Relaxed surfaces of LiZn2InTe4 (I-42m)

Miller indices refer to the conventional cell with roughly a = 6.2 Å, c = 12.4 Å. A slab's termination, or an adsorbate's site, needn't be the most stable one. Unless it was free, the lattice is the bulk crystal's, which may come from another functional.

A (110) slab (3 In, 3 Li, 12 Te and 6 Zn atoms), relaxed in r2SCAN+rVV10 with the first 8 atoms held:
24
Lattice="7.6397 0 0 -2.5961 7.1851 0 0 0 25.3787" pbc="T T F"
In 0 0 11.559
Te -0.046 2.794 11.559
Li 2.522 3.593 11.559
Te 2.401 6.279 11.559
Te 3.866 2.649 13.688
Zn 3.82 0 13.754
Zn -1.298 3.593 13.754
Te -1.252 6.241 13.819
Te -0.253 2.789 7.019
Te 2.335 6.475 7.019
Li 7.461 0.126 7.415
In 2.128 3.869 7.714
Zn -1.251 3.565 9.313
Te -1.233 6.228 9.317
Zn 1.266 7.15 9.313
Te 3.89 2.632 9.43
Te -0.101 2.606 15.898
Te 2.558 6.395 15.898
In 2.515 3.597 15.971
Li -2.432 7.07 16.213
Zn 3.428 0.144 17.596
Zn 6.073 3.912 17.596
Te 3.818 2.683 18.273
Te -1.259 6.247 18.543

A (102) slab (5 In, 5 Li, 20 Te and 10 Zn atoms), relaxed in r2SCAN+rVV10:
40
Lattice="6.2074 0 0 0 17.6217 0 0 0 23.3283" pbc="T T F"
Te 4.777 2.145 6.906
Te 4.682 10.898 7.002
Te 4.481 15.583 7.063
Te 4.556 6.667 7.232
Li 5.933 13.329 7.339
Zn 5.858 17.568 7.806
In 5.915 4.366 7.915
Zn 5.879 8.824 7.88
Li 3.297 2.194 9.262
In 3.214 11.123 9.332
Te 1.578 13.379 9.331
Zn 3.289 15.438 9.342
Te 1.709 0.007 9.379
Zn 3.195 6.644 9.522
Te 1.644 8.773 9.523
Te 1.756 4.43 9.724
Zn 0.092 13.33 11.495
Te 4.782 6.608 11.649
Te 4.67 15.41 11.647
In 0.12 0.064 11.664
Te 4.67 2.34 11.681
Li 0.036 8.875 11.664
Te 4.782 11.143 11.679
Zn 0.092 4.42 11.833
Te 1.756 13.321 13.604
Te 1.644 8.978 13.805
Zn 3.195 11.107 13.806
Te 1.709 0.121 13.949
Zn 3.289 2.313 13.986
Te 1.578 4.372 13.997
In 3.214 6.628 13.996
Li 3.297 15.556 14.066
Zn 5.879 8.926 15.448
In 5.915 13.385 15.414
Zn 5.858 0.182 15.522
Li 5.933 4.421 15.989
Te 4.556 11.083 16.097
Te 4.481 2.167 16.265
Te 4.682 6.853 16.326
Te 4.777 15.605 16.422

A (001) slab (3 In, 3 Li, 12 Te and 6 Zn atoms), relaxed in r2SCAN+rVV10:
24
Lattice="6.2074 0 0 0 6.2074 0 0 0 33.0988" pbc="T T F"
Zn 0 3.104 8.534
Te 4.46 1.395 8.557
Te 1.747 4.813 8.557
Li 0 0 10.184
In 3.104 3.104 10.338
Te 1.472 1.496 11.937
Te 4.736 4.711 11.937
Zn 3.104 0 13.406
Zn 0 3.104 13.439
Te 4.601 1.596 14.908
Te 1.606 4.611 14.908
In 0 0 16.549
Li 3.104 3.104 16.549
Te 1.606 1.596 18.191
Te 4.601 4.611 18.191
Zn 3.104 0 19.693
Zn 0 3.104 19.66
Te 4.736 1.496 21.162
Te 1.472 4.711 21.162
In 3.104 3.104 22.761
Li 0 0 22.915
Te 1.747 1.395 24.542
Te 4.46 4.813 24.542
Zn 0 3.104 24.565

A (101) slab (6 In, 6 Li, 24 Te and 12 Zn atoms), relaxed in r2SCAN+rVV10 with the first 22 atoms held:
48
Lattice="7.6397 0 0 -2.5961 11.3441 0 0 0 31.0204" pbc="T T F"
Te 0.046 1.627 12.112
Te 2.568 7.299 12.112
Li 5.118 1.121 12.73
Li 0 6.793 12.73
Te 3.773 3.367 13.348
Te -1.344 9.039 13.348
Zn 1.298 2.82 14.12
Zn 3.82 8.492 14.12
Te 0.121 5.092 14.809
Te 2.643 10.764 14.809
In 5.118 4.518 15.51
In 0 10.19 15.51
Te 1.252 1.193 16.211
Te 3.773 6.865 16.211
Zn 6.416 0.544 16.9
Zn 1.298 6.216 16.9
Te 5.164 2.748 17.672
Te 0.046 8.42 17.672
Li 2.596 2.242 18.29
Li 5.118 7.914 18.29
Te 1.252 4.488 18.908
Te 3.773 10.16 18.908
Li 7.418 0.094 7.445
Te 1.241 7.851 7.648
Te 6.266 2.44 7.693
Zn 4.182 2.007 9.147
Te 2.667 4.103 9.093
Zn -0.813 7.515 9.066
Te 5.193 9.575 9.273
In 2.495 8.913 9.826
In 0.101 3.343 9.885
Te 6.287 5.623 10.721
Te 1.194 11.308 10.669
Zn 3.732 5.077 11.306
Zn -1.315 10.79 11.367
Zn 1.323 9.617 19.645
Zn 6.464 3.867 19.719
Te 2.663 0.486 20.345
Te 5.124 6.125 20.314
In 7.615 0.037 21.125
In 2.495 5.487 21.202
Te 1.205 7.957 21.741
Zn 3.855 2.177 21.926
Te 6.436 2.429 21.934
Zn -1.405 7.774 21.915
Te 2.538 3.822 23.342
Te 5.317 9.678 23.348
Li 2.79 8.976 23.589
